Relaxed structures from a DFT study of the gas-phase ligand exchange Hf(N(CH3)2)4 + AlH3 → HfH(N(CH3)2)3 + AlH2(N(CH3)2)

They can include metastable forms and fragments. Learned potentials proposed many of the starting structures.

A free molecule (8 C, 24 H, 1 Hf and 4 N atoms, singlet), relaxed in ωB97X-D3(BJ):
37
pbc="F F F"
Hf 0.001 -0.001 0
C 0.627 0.924 2.986
H -0.066 0.099 3.21
H 1.577 0.724 3.523
H 0.197 1.85 3.42
N 0.828 1.039 1.559
C 1.728 2.115 1.194
H 2.745 1.97 1.611
H 1.364 3.104 1.54
H 1.834 2.178 0.095
C -1.661 2.333 -0.837
H -1.265 3.35 -1.031
H -2.683 2.286 -1.264
H -1.76 2.23 0.26
N -0.797 1.297 -1.369
C -0.604 1.397 -2.798
H 0.061 0.593 -3.153
H -1.561 1.312 -3.352
H -0.144 2.363 -3.088
C 2.887 -1.158 -0.707
H 3.232 -2.147 -0.344
H 3.189 -0.406 0.04
H 3.44 -0.944 -1.644
N 1.456 -1.124 -0.905
C 0.99 -2.096 -1.875
H -0.11 -2.047 -1.976
H 1.242 -3.135 -1.582
H 1.419 -1.92 -2.882
C -2.916 -1.165 0.529
H -3.193 -0.289 -0.079
H -3.297 -2.067 0.008
H -3.459 -1.093 1.493
N -1.484 -1.215 0.718
C -1.052 -2.351 1.509
H 0.05 -2.358 1.608
H -1.342 -3.317 1.048
H -1.473 -2.332 2.534

A free molecule (6 C, 19 H, 1 Hf and 3 N atoms, singlet), relaxed in ωB97X-D3(BJ):
29
pbc="F F F"
Hf -0.31 0.51 -0.322
C -0.596 -2.392 -1.681
H 0.481 -2.276 -1.878
H -1.105 -2.554 -2.652
H -0.73 -3.315 -1.081
N -1.108 -1.229 -0.994
C -2.528 -1.304 -0.697
H -3.144 -1.4 -1.612
H -2.773 -2.155 -0.03
H -2.868 -0.381 -0.184
C 1.908 0.456 -2.175
H 2.408 1.339 -2.616
H 0.95 0.332 -2.718
H 2.527 -0.435 -2.4
N 1.67 0.613 -0.75
C 2.875 0.799 0.024
H 3.435 1.7 -0.295
H 2.629 0.913 1.091
H 3.561 -0.066 -0.071
C -0.073 1.987 2.15
H -0.842 2.652 2.586
H 0.396 2.55 1.319
H 0.712 1.824 2.915
N -0.636 0.738 1.666
C -1.282 -0.045 2.694
H -2.118 0.506 3.167
H -1.689 -0.975 2.266
H -0.576 -0.328 3.499
H -1.176 1.935 -1.222

The products' complex (1 Al, 8 C, 27 H, 1 Hf and 4 N atoms, singlet), relaxed in ωB97X-D3(BJ):
41
pbc="F F F"
Hf -0.435 0.012 0.371
C 2.195 0.882 -0.996
H 2.665 0.393 -0.131
H 1.939 1.919 -0.714
H 2.946 0.926 -1.805
N 0.997 0.145 -1.417
C 0.406 0.799 -2.592
H -0.529 0.3 -2.887
H 0.177 1.855 -2.377
H 1.087 0.754 -3.46
C -2.144 2.222 -0.764
H -2.471 1.296 -1.271
H -1.868 2.953 -1.551
H -3.03 2.618 -0.232
N -1.048 1.946 0.141
C -0.591 3.12 0.851
H 0.237 2.862 1.532
H -1.397 3.578 1.458
H -0.218 3.902 0.159
C -0.487 -3.097 0.358
H -0.428 -4.103 -0.096
H 0.384 -2.976 1.019
H -1.401 -3.046 0.974
N -0.497 -2.048 -0.671
C -1.656 -2.233 -1.554
H -1.599 -3.193 -2.098
H -2.594 -2.204 -0.976
H -1.701 -1.434 -2.311
C -0.036 0.453 3.185
H 0.537 1.286 3.637
H -0.245 -0.291 3.976
H -1.014 0.86 2.865
N 0.664 -0.14 2.056
C 1.926 -0.751 2.408
H 1.796 -1.532 3.182
H 2.383 -1.23 1.528
H 2.645 -0.008 2.806
Al 1.151 -1.764 -1.608
H 1.082 -2.22 -3.139
H 2.351 -2.238 -0.658
H -2.181 -0.572 0.804

An intermediate (1 Al, 8 C, 27 H, 1 Hf and 4 N atoms, singlet), relaxed in ωB97X-D3(BJ):
41
pbc="F F F"
Hf -0.038 -0.29 -0.094
C 0.512 1.475 2.441
H -0.449 1.007 2.706
H 1.236 1.207 3.237
H 0.372 2.575 2.489
N 0.959 1.037 1.136
C 2.235 1.624 0.781
H 3.022 1.377 1.522
H 2.186 2.731 0.719
H 2.577 1.249 -0.198
C -1.918 2.342 -0.404
H -1.262 2.836 0.335
H -2.328 3.117 -1.076
H -2.765 1.881 0.125
N -1.186 1.324 -1.157
C -0.102 1.931 -1.944
H 0.526 1.145 -2.404
H -0.493 2.545 -2.774
H 0.545 2.56 -1.31
C 2.469 -1.814 0.095
H 2.578 -2.915 0.044
H 2.129 -1.563 1.116
H 3.477 -1.371 -0.028
N 1.528 -1.319 -0.895
C 1.931 -1.626 -2.249
H 1.186 -1.258 -2.969
H 2.031 -2.718 -2.408
H 2.909 -1.168 -2.501
C -2.306 -0.865 1.784
H -2.411 0.201 1.515
H -3.243 -1.364 1.471
H -2.24 -0.917 2.889
N -1.144 -1.445 1.142
C -0.961 -2.847 1.453
H -0.074 -3.242 0.932
H -1.832 -3.451 1.134
H -0.819 -3.011 2.539
Al -2.167 0.029 -2.19
H -0.976 -1.093 -1.874
H -3.507 -0.314 -1.392
H -2.186 0.399 -3.742
